Relaxed structures from a DFT study of O on Sb's site at the intrinsic stacking fault on (111) in GaSb (F-43m)

They can include metastable forms and reference structures, such as a clean host or a free molecule. Learned potentials proposed many of the starting structures, and made any amorphous part.

A guest at one site (Ga96OSb95, charge +1), relaxed in r2SCAN:
192
Lattice="13.009 -7.5107 0 0 15.0215 0 0 0 28.3559" pbc="T T T"
Sb 6.512 -3.76 2.638
Sb 10.829 -3.748 2.628
Sb 4.347 -0.006 2.606
Sb 8.681 -0.003 2.637
Sb 2.169 3.768 2.606
Sb 6.518 3.763 2.627
Sb 10.835 3.751 2.638
Sb -0.001 7.519 2.638
Sb 4.338 7.519 2.637
Sb 8.666 7.508 2.638
Sb 12.999 7.505 2.607
Sb 2.169 11.252 2.628
Ga 2.169 -1.251 3.453
Ga 6.512 -1.255 3.509
Ga 10.851 -1.25 3.532
Ga 0.001 2.504 3.453
Ga 4.338 2.504 3.452
Ga 8.67 2.495 3.532
Ga 13.005 2.512 3.533
Ga 2.169 6.266 3.509
Ga 6.496 6.261 3.532
Ga 10.836 6.256 3.509
Ga 4.343 10.022 3.532
Ga 8.677 10.006 3.533
Sb 12.953 -4.974 6.132
Sb 4.394 2.537 6.131
Sb 2.169 13.704 6.132
Sb 6.509 -1.253 6.165
Sb 10.849 -1.253 6.194
Sb 8.669 2.498 6.194
Sb 13.008 2.511 6.194
Sb 2.169 6.263 6.165
Sb 6.498 6.258 6.194
Sb 10.839 6.257 6.165
Sb 4.34 10.022 6.194
Sb 8.679 10.009 6.194
Ga 2.17 1.252 6.548
Ga 4.358 -2.494 7.086
Ga 8.675 -2.503 7.061
Ga 6.508 1.231 7.085
Ga 10.843 1.252 7.082
Ga 0.019 5.02 7.086
Ga 4.321 5.02 7.085
Ga 8.674 5.007 7.06
Ga 12.991 5.017 7.086
Ga 10.84 8.742 7.086
Ga 2.17 8.763 7.061
Ga 6.506 8.763 7.082
Sb 11.033 -6.244 9.732
Sb 8.647 -2.488 9.707
Sb 4.23 -2.346 9.732
Sb 6.314 1.268 9.731
Sb 10.841 1.253 9.732
Sb 0.084 4.835 9.732
Sb 4.256 4.834 9.731
Sb 8.7 5.023 9.706
Sb 2.169 8.732 9.707
Sb 6.506 8.762 9.732
Sb 0.109 12.676 9.732
O 2.169 1.252 10.33
Ga 6.437 -3.684 10.6
Ga 10.824 -3.744 10.586
Ga 8.576 0.026 10.6
Ga 0.443 0.255 10.641
Ga 3.897 0.256 10.64
Ga 2.17 3.247 10.64
Ga 6.525 3.766 10.587
Ga 10.912 3.829 10.601
Ga 0.028 7.415 10.6
Ga 4.31 7.414 10.6
Ga 8.772 7.536 10.601
Ga 2.17 11.246 10.586
Sb 6.489 -3.744 13.265
Sb 10.828 -3.748 13.256
Sb 0.062 0.036 13.293
Sb 4.273 0.036 13.293
Sb 8.653 0.006 13.264
Sb 2.168 3.682 13.293
Sb 6.517 3.762 13.257
Sb 10.856 3.767 13.265
Sb 0.002 7.491 13.265
Sb 4.332 7.49 13.264
Sb 8.691 7.517 13.265
Sb 2.168 11.251 13.256
Ga 10.855 -6.249 14.148
Ga 13.007 -2.524 14.147
Ga 6.487 1.262 14.148
Ga 10.839 1.25 14.142
Ga 4.336 4.987 14.148
Ga 6.503 8.761 14.142
Ga 0.017 12.525 14.148
Ga 4.318 12.525 14.147
Ga 8.661 -2.499 14.158
Ga 8.682 5.012 14.159
Ga 2.167 8.75 14.158
Ga 2.167 1.25 14.325
Sb 10.85 -6.26 16.821
Sb 4.333 -2.495 16.82
Sb 8.673 -2.503 16.824
Sb 6.496 1.251 16.821
Sb 10.841 1.252 16.814
Sb 0.006 5.001 16.82
Sb 4.331 5.001 16.821
Sb 8.673 5.007 16.825
Sb 2.168 8.763 16.824
Sb 6.505 8.763 16.814
Sb 0.004 12.526 16.821
Sb 2.169 1.252 16.947
Ga 6.502 -3.754 17.705
Ga 10.844 -3.756 17.709
Ga 8.671 0.003 17.705
Ga 6.503 3.754 17.71
Ga 10.845 3.756 17.705
Ga 0 7.508 17.705
Ga 4.338 7.508 17.705
Ga 8.676 7.514 17.705
Ga 2.169 11.27 17.709
Ga 4.354 -0.009 17.751
Ga 2.169 3.775 17.751
Ga 12.993 7.502 17.751
Sb 10.839 -3.755 20.363
Sb 4.344 -0.005 20.394
Sb 8.671 0.001 20.36
Sb 13.007 -0.001 20.36
Sb 2.167 3.766 20.394
Sb 6.504 3.756 20.363
Sb 10.841 3.755 20.36
Sb 4.336 7.51 20.36
Sb 8.672 7.512 20.36
Sb 12.999 7.505 20.394
Sb 2.167 11.265 20.363
Sb 6.502 11.266 20.36
Ga 8.671 -5.007 21.244
Ga 10.839 -1.25 21.244
Ga 8.674 2.504 21.244
Ga 6.505 6.26 21.244
Ga -0.001 10.013 21.244
Ga 4.336 10.013 21.244
Ga 13.004 -5.005 21.256
Ga 6.514 -1.258 21.259
Ga 4.34 2.506 21.256
Ga 2.168 6.271 21.259
Ga 10.83 6.253 21.259
Ga 2.168 13.765 21.256
Sb 8.67 -5.006 23.901
Sb 13.005 -5.005 23.911
Sb 6.508 -1.254 23.912
Sb 10.838 -1.251 23.901
Sb 4.339 2.506 23.911
Sb 8.674 2.505 23.901
Sb 2.167 6.265 23.913
Sb 6.505 6.26 23.901
Sb 10.835 6.256 23.912
Sb -0.001 10.012 23.901
Sb 4.335 10.012 23.901
Sb 2.167 13.766 23.911
Ga 8.675 -2.505 24.791
Ga 13.006 -2.499 24.787
Ga 2.168 1.252 24.781
Ga 6.509 1.252 24.787
Ga 10.84 1.252 24.786
Ga 4.338 5.012 24.787
Ga 8.669 5.006 24.791
Ga 13.006 5.003 24.787
Ga 2.168 8.767 24.791
Ga 6.504 8.763 24.786
Ga 10.835 8.763 24.787
Ga 4.338 12.514 24.787
Sb 8.672 -2.503 27.448
Sb 13.005 -2.498 27.444
Sb 2.168 1.252 27.436
Sb 6.511 1.252 27.444
Sb 10.841 1.252 27.444
Sb 4.34 5.013 27.444
Sb 8.673 5.008 27.448
Sb 13.006 5.001 27.444
Sb 2.168 8.762 27.448
Sb 6.504 8.763 27.444
Sb 10.834 8.763 27.444
Sb 4.339 12.512 27.444
Ga 6.508 -3.759 28.334
Ga 10.84 -3.754 28.324
Ga 4.339 -0.001 28.305
Ga 8.678 0 28.333
Ga 13.008 0.005 28.334
Ga 2.168 3.759 28.305
Ga 6.506 3.756 28.323
Ga 10.838 3.752 28.333
Ga 4.338 7.516 28.333
Ga 8.668 7.511 28.333
Ga 13.006 7.509 28.305
Ga 2.168 11.265 28.324

A guest at one site (Ga96OSb95, charge +1), relaxed in r2SCAN:
192
Lattice="13.009 -7.5107 0 0 15.0215 0 0 0 28.3559" pbc="T T T"
Ga 10.872 -3.763 0.03
Ga 6.502 3.754 0.005
Ga 2.177 11.297 0.03
Sb 6.526 -3.748 2.643
Sb 8.692 0.002 2.641
Sb 10.86 3.765 2.632
Sb 0.018 7.526 2.643
Sb 4.348 7.526 2.641
Sb 8.69 7.522 2.632
Sb 10.9 -3.769 2.706
Sb 0.022 0.013 2.665
Sb 4.35 0.008 2.66
Sb 2.182 3.763 2.66
Sb 6.508 3.758 2.671
Sb 2.186 11.325 2.706
Ga 8.697 -4.999 3.526
Ga 6.524 -1.245 3.528
Ga 10.864 -1.244 3.526
Ga 8.697 2.51 3.512
Ga 2.184 6.273 3.528
Ga 6.523 6.277 3.511
Ga 10.855 6.267 3.512
Ga 0.019 10.031 3.526
Ga 4.355 10.031 3.526
Ga 2.185 -1.175 3.632
Ga 0.075 2.48 3.632
Ga 4.33 2.5 3.554
Sb 8.707 -4.99 6.183
Sb 6.512 -1.24 6.182
Sb 10.862 -1.236 6.18
Sb 4.379 2.528 6.232
Sb 8.725 2.519 6.164
Sb 2.183 6.26 6.182
Sb 6.544 6.297 6.164
Sb 10.857 6.268 6.168
Sb 0.032 10.035 6.183
Sb 4.361 10.024 6.18
Sb 2.203 -1.123 6.347
Sb 0.129 2.47 6.347
Ga 10.882 -6.254 7.041
Ga 8.688 -2.482 7.049
Ga 6.565 1.277 7.034
Ga 4.388 5.047 7.034
Ga 8.692 5.018 7.049
Ga 2.194 8.765 7.049
Ga 0.024 12.551 7.041
Ga 4.342 -2.502 7.067
Ga 10.877 1.264 7.069
Ga 0.004 5.011 7.067
Ga 6.533 8.788 7.069
Ga 2.354 1.359 7.537
O 2.689 1.552 9.516
Sb 8.661 -2.517 9.701
Sb 4.243 -2.339 9.703
Sb 10.837 1.172 9.72
Sb 6.481 1.292 9.673
Sb 0.096 4.844 9.703
Sb 12.993 4.927 9.697
Sb 4.359 4.967 9.673
Sb 8.689 5.017 9.702
Sb 2.151 8.759 9.7
Sb 6.433 8.799 9.72
Sb 10.763 8.789 9.697
Ga 4.069 0.346 10.353
Ga 2.334 3.35 10.352
Ga 6.436 -3.67 10.608
Ga 10.846 -3.742 10.62
Ga 8.617 -0.03 10.611
Ga 10.806 3.688 10.627
Ga 6.536 3.774 10.583
Ga 0.039 7.409 10.608
Ga 4.282 7.478 10.611
Ga 8.597 7.515 10.627
Ga 2.182 11.264 10.62
Ga 12.57 7.257 10.79
Sb 4.231 0.049 13.105
Sb 2.158 3.64 13.104
Sb 6.497 3.751 13.247
Sb 10.807 -3.765 13.277
Sb 8.618 -0.018 13.269
Sb 12.985 -0.033 13.268
Sb 10.809 3.721 13.287
Sb 4.293 7.472 13.269
Sb 8.627 7.5 13.287
Sb 2.143 11.242 13.277
Sb 6.465 11.262 13.268
Sb 12.966 7.486 13.361
Ga 4.297 -2.463 14.095
Ga 6.424 1.24 14.103
Ga 4.286 4.943 14.103
Ga 0.015 4.953 14.095
Ga 8.633 -2.515 14.17
Ga 2.163 1.249 14.211
Ga 10.8 1.211 14.167
Ga 8.648 4.993 14.181
Ga 12.978 4.95 14.19
Ga 2.138 8.734 14.17
Ga 6.449 8.748 14.167
Ga 10.776 8.764 14.19
Sb 4.312 -2.487 16.784
Sb 8.652 -2.519 16.833
Sb 6.462 1.234 16.788
Sb 10.815 1.227 16.833
Sb 0.003 4.978 16.784
Sb 4.299 4.979 16.788
Sb 8.647 4.992 16.842
Sb 2.144 8.753 16.833
Sb 6.47 8.753 16.834
Sb 2.135 1.233 16.863
Sb 12.982 4.983 16.852
Sb 10.806 8.751 16.852
Ga 10.836 -3.757 17.711
Ga 4.318 -0.01 17.731
Ga 8.633 -0.011 17.707
Ga 12.991 -0.029 17.705
Ga 2.15 3.745 17.731
Ga 6.468 3.734 17.697
Ga 10.812 3.73 17.731
Ga 4.307 7.482 17.707
Ga 8.636 7.498 17.731
Ga 12.971 7.489 17.735
Ga 2.164 11.263 17.711
Ga 6.47 11.266 17.705
Sb 10.832 -3.758 20.366
Sb 4.325 -0.008 20.383
Sb 8.65 -0.007 20.365
Sb 12.995 -0.016 20.364
Sb 2.155 3.75 20.383
Sb 6.484 3.744 20.357
Sb 10.824 3.743 20.382
Sb 4.319 7.494 20.365
Sb 8.654 7.502 20.382
Sb 12.991 7.5 20.386
Sb 2.162 11.26 20.366
Sb 6.484 11.262 20.364
Ga 13.002 2.493 21.248
Ga 8.66 10.014 21.248
Ga 12.996 -5.012 21.262
Ga 6.493 -1.262 21.27
Ga 10.824 -1.255 21.254
Ga 4.325 2.497 21.263
Ga 8.651 2.494 21.257
Ga 6.486 6.245 21.257
Ga 10.823 6.249 21.269
Ga 2.154 6.255 21.27
Ga 4.325 10.001 21.254
Ga 2.157 13.761 21.261
Sb 13.006 -5.008 23.918
Sb 6.506 -1.259 23.93
Sb 10.836 -1.253 23.913
Sb 4.333 2.502 23.92
Sb 8.663 2.499 23.915
Sb 13.008 2.502 23.91
Sb 2.163 6.264 23.93
Sb 6.496 6.253 23.915
Sb 10.833 6.255 23.928
Sb 4.332 10.011 23.913
Sb 8.671 10.014 23.91
Sb 2.166 13.767 23.918
Ga 10.84 -6.258 24.804
Ga 8.68 -2.511 24.816
Ga 13.004 -2.504 24.805
Ga 6.499 1.248 24.809
Ga 2.166 1.251 24.801
Ga 10.838 1.252 24.794
Ga 4.331 5.005 24.809
Ga 8.663 5.001 24.806
Ga 2.166 8.773 24.816
Ga 6.503 8.76 24.794
Ga 0 12.517 24.804
Ga 4.334 12.514 24.805
Sb 10.852 -6.254 27.465
Sb 4.345 -2.5 27.467
Sb 8.698 -2.511 27.48
Sb 2.176 1.256 27.46
Sb 6.508 1.252 27.469
Sb 10.847 1.255 27.452
Sb 0.007 5.013 27.467
Sb 4.339 5.01 27.469
Sb 8.67 5.006 27.466
Sb 2.174 8.789 27.48
Sb 6.511 8.766 27.452
Sb 0.01 12.526 27.465
Ga 6.518 -3.753 28.342
Ga 8.683 0.001 28.341
Ga 10.849 3.76 28.333
Ga 0.009 7.521 28.342
Ga 4.342 7.52 28.341
Ga 8.681 7.515 28.333
Ga 0.014 0.008 28.351
Ga 4.339 0.003 28.35
Ga 2.171 3.756 28.35

A guest at one site (Ga96OSb95, charge +1), relaxed in r2SCAN:
192
Lattice="13.009 -7.5107 0 0 15.0215 0 0 0 28.3559" pbc="T T T"
Ga 10.838 -3.753 0.006
Ga 6.468 3.751 0.031
Ga 2.154 11.301 0.031
Sb 6.48 -3.742 2.632
Sb 8.649 0.015 2.632
Sb 12.991 0.019 2.641
Sb 10.813 3.767 2.643
Sb 4.313 7.53 2.643
Sb 8.647 7.517 2.641
Sb 12.989 -7.499 2.66
Sb 10.831 -3.75 2.671
Sb 4.309 0.016 2.665
Sb 6.439 3.745 2.707
Sb 2.148 3.768 2.66
Sb 2.145 11.328 2.707
Ga 6.485 -1.239 3.513
Ga 10.818 -1.23 3.512
Ga 8.644 2.515 3.526
Ga 12.986 2.524 3.526
Ga 2.147 6.277 3.528
Ga 6.476 6.27 3.526
Ga 10.815 6.269 3.528
Ga 4.313 10.035 3.526
Ga 8.643 10.025 3.512
Ga 2.146 -1.171 3.632
Ga 0.002 2.503 3.553
Ga 4.256 2.483 3.632
Sb 12.96 -4.979 6.232
Sb 6.482 -1.239 6.169
Sb 10.796 -1.211 6.165
Sb 8.633 2.524 6.183
Sb 12.979 2.518 6.18
Sb 2.148 6.263 6.183
Sb 6.478 6.279 6.18
Sb 10.827 6.274 6.182
Sb 4.299 10.038 6.183
Sb 8.615 10.034 6.165
Sb 2.127 -1.119 6.347
Sb 4.202 2.474 6.347
Ga 4.307 -2.467 7.042
Ga 8.648 -2.488 7.05
Ga 12.953 -2.461 7.034
Ga 6.459 1.26 7.041
Ga 8.652 5.031 7.049
Ga 2.137 8.769 7.049
Ga 10.776 8.791 7.034
Ga 10.808 1.28 7.069
Ga 4.328 5.015 7.068
Ga 12.999 5.012 7.067
Ga 6.464 8.779 7.069
Ga 1.977 1.363 7.537
O 1.641 1.556 9.516
Sb 10.858 -6.217 9.674
Sb 8.65 -2.49 9.703
Sb 12.982 -2.539 9.674
Sb 6.576 1.283 9.697
Sb 10.906 1.292 9.72
Sb 4.235 4.847 9.704
Sb 8.679 4.997 9.7
Sb 6.503 8.686 9.72
Sb 2.18 8.762 9.701
Sb 4.347 12.441 9.698
Sb 0.087 12.686 9.704
Ga 0.262 0.349 10.354
Ga 1.998 3.354 10.354
Ga 10.805 -3.734 10.582
Ga 8.742 0.008 10.627
Ga 6.495 3.773 10.621
Ga 10.904 3.844 10.609
Ga 4.292 7.412 10.608
Ga 0.048 7.483 10.611
Ga 8.722 7.484 10.611
Ga 6.534 11.201 10.628
Ga 2.149 11.267 10.62
Ga 4.77 -0.25 10.79
Sb 0.097 0.051 13.105
Sb 2.171 3.644 13.105
Sb 10.841 -3.756 13.246
Sb 8.711 -0.008 13.287
Sb 6.531 3.749 13.277
Sb 10.874 3.755 13.269
Sb 0.035 7.475 13.269
Sb 4.352 7.481 13.268
Sb 8.72 7.496 13.27
Sb 2.186 11.245 13.277
Sb 6.529 11.236 13.288
Sb 4.371 -0.021 13.361
Ga 10.912 -6.267 14.103
Ga 0.041 4.947 14.103
Ga 4.313 4.956 14.096
Ga 0.031 12.561 14.096
Ga 8.688 -2.514 14.181
Ga 10.887 1.241 14.167
Ga 2.163 1.253 14.212
Ga 6.56 1.256 14.19
Ga 8.703 4.999 14.17
Ga 2.189 8.737 14.17
Ga 6.536 8.725 14.167
Ga 4.358 12.465 14.19
Sb 10.878 -6.274 16.788
Sb 8.694 -2.515 16.842
Sb 10.87 1.245 16.834
Sb 0.032 4.983 16.788
Sb 4.329 4.981 16.785
Sb 8.688 4.995 16.833
Sb 6.525 8.741 16.834
Sb 2.187 8.756 16.833
Sb 0.019 12.538 16.785
Sb 2.196 1.236 16.864
Sb 6.534 1.243 16.851
Sb 4.359 12.497 16.851
Ga 10.874 -3.773 17.697
Ga 0.014 -0.007 17.731
Ga 4.37 -0.018 17.735
Ga 8.705 -0.009 17.731
Ga 2.182 3.748 17.731
Ga 6.505 3.757 17.711
Ga 10.871 3.758 17.706
Ga 0.025 7.486 17.707
Ga 4.35 7.485 17.706
Ga 8.708 7.503 17.707
Ga 6.53 11.245 17.731
Ga 2.169 11.266 17.711
Sb 10.855 -3.763 20.357
Sb 4.348 -0.007 20.386
Sb 8.685 -0.005 20.382
Sb 2.175 3.753 20.383
Sb 6.507 3.756 20.366
Sb 10.855 3.755 20.365
Sb 0.011 7.498 20.365
Sb 4.344 7.498 20.365
Sb 8.689 7.507 20.365
Sb 2.168 11.263 20.366
Sb 6.515 11.258 20.382
Sb 0.005 15.016 20.383
Ga 8.68 2.506 21.249
Ga 4.338 10.007 21.249
Ga 8.689 -5.013 21.257
Ga 6.517 -1.259 21.27
Ga 10.854 -1.262 21.257
Ga 0.006 2.5 21.263
Ga 4.344 2.502 21.262
Ga 2.177 6.258 21.27
Ga 6.516 6.259 21.254
Ga 10.846 6.252 21.27
Ga 0.006 10.005 21.254
Ga 2.174 13.764 21.262
Sb 8.676 -5.008 23.915
Sb 13.006 -5.005 23.92
Sb 2.164 -1.251 23.918
Sb 6.506 -1.252 23.928
Sb 10.843 -1.254 23.916
Sb 4.333 2.507 23.918
Sb 8.668 2.507 23.911
Sb 13.007 2.504 23.913
Sb 2.167 6.268 23.931
Sb 6.503 6.261 23.913
Sb 10.833 6.255 23.931
Sb 4.331 10.017 23.911
Ga 10.84 -6.259 24.809
Ga 4.33 -2.501 24.804
Ga 8.677 -2.506 24.806
Ga 2.165 1.254 24.801
Ga 6.5 1.257 24.804
Ga 10.837 1.254 24.794
Ga 0 5.008 24.809
Ga 4.336 5.011 24.806
Ga 8.659 5.004 24.816
Ga 13.006 5.007 24.805
Ga 2.165 8.777 24.816
Ga 6.501 8.766 24.794
Sb 4.32 -2.492 27.465
Sb 8.669 -2.501 27.466
Sb 13 -2.497 27.469
Sb 2.155 1.26 27.46
Sb 6.487 1.26 27.466
Sb 10.829 1.259 27.452
Sb 4.323 5.017 27.467
Sb 8.641 5.003 27.48
Sb 12.994 5.014 27.467
Sb 2.156 8.793 27.48
Sb 6.492 8.77 27.452
Sb 10.831 8.767 27.469
Ga 6.491 -3.747 28.333
Ga 8.659 0.008 28.333
Ga 12.998 0.013 28.341
Ga 10.822 3.762 28.342
Ga 4.322 7.525 28.342
Ga 8.657 7.515 28.341
Ga 13.001 -7.504 28.351
Ga 4.317 0.012 28.351
Ga 2.159 3.76 28.351

A guest at one site (Ga96OSb95, charge +1), relaxed in r2SCAN:
192
Lattice="13.009 -7.5107 0 0 15.0215 0 0 0 28.3559" pbc="T T T"
Ga 10.858 -3.741 0.006
Ga 4.34 -0.02 0.005
Ga 8.673 0.001 -0.001
Ga 2.152 3.77 0.005
Ga 10.821 3.765 0.006
Ga 4.337 7.512 -0.001
Ga 8.67 7.49 0.006
Ga 2.188 11.275 0.006
Sb 6.482 -3.742 2.636
Sb 8.672 0.001 2.649
Sb 6.527 3.769 2.636
Sb 0 7.486 2.636
Sb 4.337 7.511 2.649
Sb 10.924 -3.923 2.653
Sb 4.148 0.014 2.652
Sb 2.086 3.587 2.652
Sb 10.945 3.913 2.653
Sb 8.861 7.523 2.653
Sb 2.064 11.423 2.653
O 0 0.001 3.265
Ga 8.661 -4.999 3.51
Ga 10.865 -1.344 3.516
Ga 6.411 -1.225 3.516
Ga 4.349 2.511 3.511
Ga 8.742 2.573 3.517
Ga 2.144 6.166 3.516
Ga 6.598 6.285 3.517
Ga 0.001 10.002 3.51
Ga 4.268 10.082 3.516
Ga 1.732 -0.998 3.556
Ga 0.001 2 3.556
Ga 11.278 6.512 3.556
Sb 8.678 -5.01 6.169
Sb 10.837 -1.264 6.166
Sb 2.113 -1.22 6.193
Sb 6.494 -1.242 6.166
Sb 0 2.441 6.193
Sb 4.33 2.501 6.17
Sb 8.685 2.507 6.167
Sb 2.171 6.246 6.166
Sb 6.513 6.269 6.167
Sb 10.895 6.291 6.192
Sb 0 10.022 6.169
Sb 4.323 10.018 6.166
Ga 4.32 -2.493 7.019
Ga 0 4.988 7.019
Ga 8.688 5.017 7.019
Ga 10.833 -6.254 7.116
Ga 8.665 -2.509 7.051
Ga 10.851 1.248 7.051
Ga 2.176 1.257 7.117
Ga 6.503 1.262 7.051
Ga 4.344 5.002 7.051
Ga 2.159 8.759 7.051
Ga 6.506 8.774 7.051
Ga 0 12.51 7.116
Sb 4.318 -2.493 9.685
Sb 8.666 -2.501 9.703
Sb 10.841 1.246 9.704
Sb 6.509 1.256 9.704
Sb -0.001 4.988 9.685
Sb 4.342 5.01 9.704
Sb 8.689 5.018 9.685
Sb 2.166 8.757 9.703
Sb 6.499 8.767 9.704
Sb 10.833 -6.255 9.751
Sb 2.175 1.256 9.752
Sb -0.001 12.51 9.751
Ga 6.492 -3.747 10.58
Ga 10.837 -3.745 10.605
Ga 0 0.001 10.618
Ga 4.347 -0.001 10.605
Ga 8.673 0 10.593
Ga 10.834 3.747 10.605
Ga 2.172 3.766 10.605
Ga 6.517 3.763 10.58
Ga 0 7.497 10.58
Ga 4.336 7.512 10.593
Ga 8.662 7.51 10.605
Ga 2.175 11.258 10.605
Sb 6.499 -3.752 13.254
Sb 10.839 -3.749 13.271
Sb -0.001 0 13.282
Sb 4.341 -0.002 13.272
Sb 8.672 0 13.262
Sb 2.168 3.761 13.272
Sb 6.508 3.758 13.254
Sb 10.835 3.752 13.271
Sb -0.001 7.505 13.254
Sb 4.336 7.511 13.262
Sb 8.667 7.509 13.271
Sb 2.172 11.263 13.271
Ga 10.834 -6.256 14.157
Ga 4.337 -2.505 14.163
Ga 8.665 -2.502 14.154
Ga 13.007 -2.501 14.163
Ga 10.841 1.246 14.153
Ga 2.172 1.254 14.158
Ga 6.507 1.256 14.154
Ga 4.341 5.009 14.154
Ga 8.669 5.006 14.162
Ga 13.007 5.001 14.157
Ga 2.165 8.756 14.154
Ga 6.499 8.767 14.153
Sb 10.838 -6.256 16.827
Sb 4.337 -2.503 16.83
Sb 8.669 -2.501 16.823
Sb 10.843 1.248 16.823
Sb 2.172 1.255 16.827
Sb 6.509 1.256 16.824
Sb 0.001 5.008 16.83
Sb 4.342 5.009 16.823
Sb 8.673 5.008 16.83
Sb 2.167 8.759 16.824
Sb 6.502 8.767 16.823
Sb 0.001 12.515 16.827
Ga 6.505 -3.753 17.715
Ga 10.838 -3.751 17.71
Ga 0.001 0.001 17.703
Ga 4.342 0.004 17.71
Ga 8.674 0.001 17.711
Ga 2.174 3.76 17.71
Ga 6.507 3.757 17.715
Ga 10.842 3.752 17.71
Ga 0.001 7.511 17.715
Ga 4.338 7.512 17.711
Ga 8.669 7.514 17.71
Ga 2.17 11.263 17.71
Sb 6.502 -3.753 20.37
Sb 10.837 -3.749 20.365
Sb 0 0.001 20.357
Sb 4.343 0.002 20.365
Sb 8.673 0.001 20.367
Sb 10.839 3.75 20.365
Sb 2.173 3.761 20.365
Sb 6.508 3.758 20.369
Sb 0 7.508 20.37
Sb 4.337 7.512 20.367
Sb 8.666 7.513 20.365
Sb 2.171 11.261 20.365
Ga 8.671 -5.005 21.243
Ga 2.172 -1.252 21.226
Ga 0 2.508 21.226
Ga 4.339 2.506 21.243
Ga 10.839 6.258 21.226
Ga 0.001 10.013 21.243
Ga 6.509 -1.251 21.254
Ga 10.839 -1.247 21.255
Ga 8.672 2.501 21.255
Ga 2.171 6.263 21.254
Ga 6.501 6.26 21.255
Ga 4.339 10.012 21.255
Sb 8.66 -4.999 23.903
Sb 2.179 -1.257 23.884
Sb 6.512 -1.253 23.915
Sb 10.84 -1.244 23.915
Sb 0 2.517 23.884
Sb 4.349 2.512 23.903
Sb 8.667 2.5 23.915
Sb 2.17 6.267 23.915
Sb 6.498 6.258 23.915
Sb 10.83 6.253 23.884
Sb 0 10.001 23.903
Sb 4.342 10.01 23.915
Ga 10.841 -6.258 24.729
Ga 2.169 1.253 24.728
Ga 0 12.519 24.729
Ga 4.344 -2.506 24.788
Ga 8.681 -2.502 24.809
Ga 6.502 1.245 24.809
Ga 10.837 1.26 24.809
Ga 0.001 5.016 24.788
Ga 4.328 5.009 24.809
Ga 8.666 5.004 24.787
Ga 2.174 8.77 24.809
Ga 6.509 8.756 24.809
Sb 10.783 -6.225 27.409
Sb 4.341 -2.506 27.444
Sb 2.225 1.286 27.408
Sb 0 5.013 27.444
Sb 8.668 5.005 27.444
Sb 0 12.453 27.409
Sb 8.68 -2.505 27.47
Sb 6.499 1.248 27.469
Sb 10.839 1.26 27.47
Sb 4.329 5.006 27.469
Sb 2.17 8.77 27.47
Sb 6.51 8.759 27.47
Ga 0 0.001 27.822
Ga 6.507 -3.755 28.343
Ga 6.503 3.755 28.342
Ga 0.001 7.514 28.343
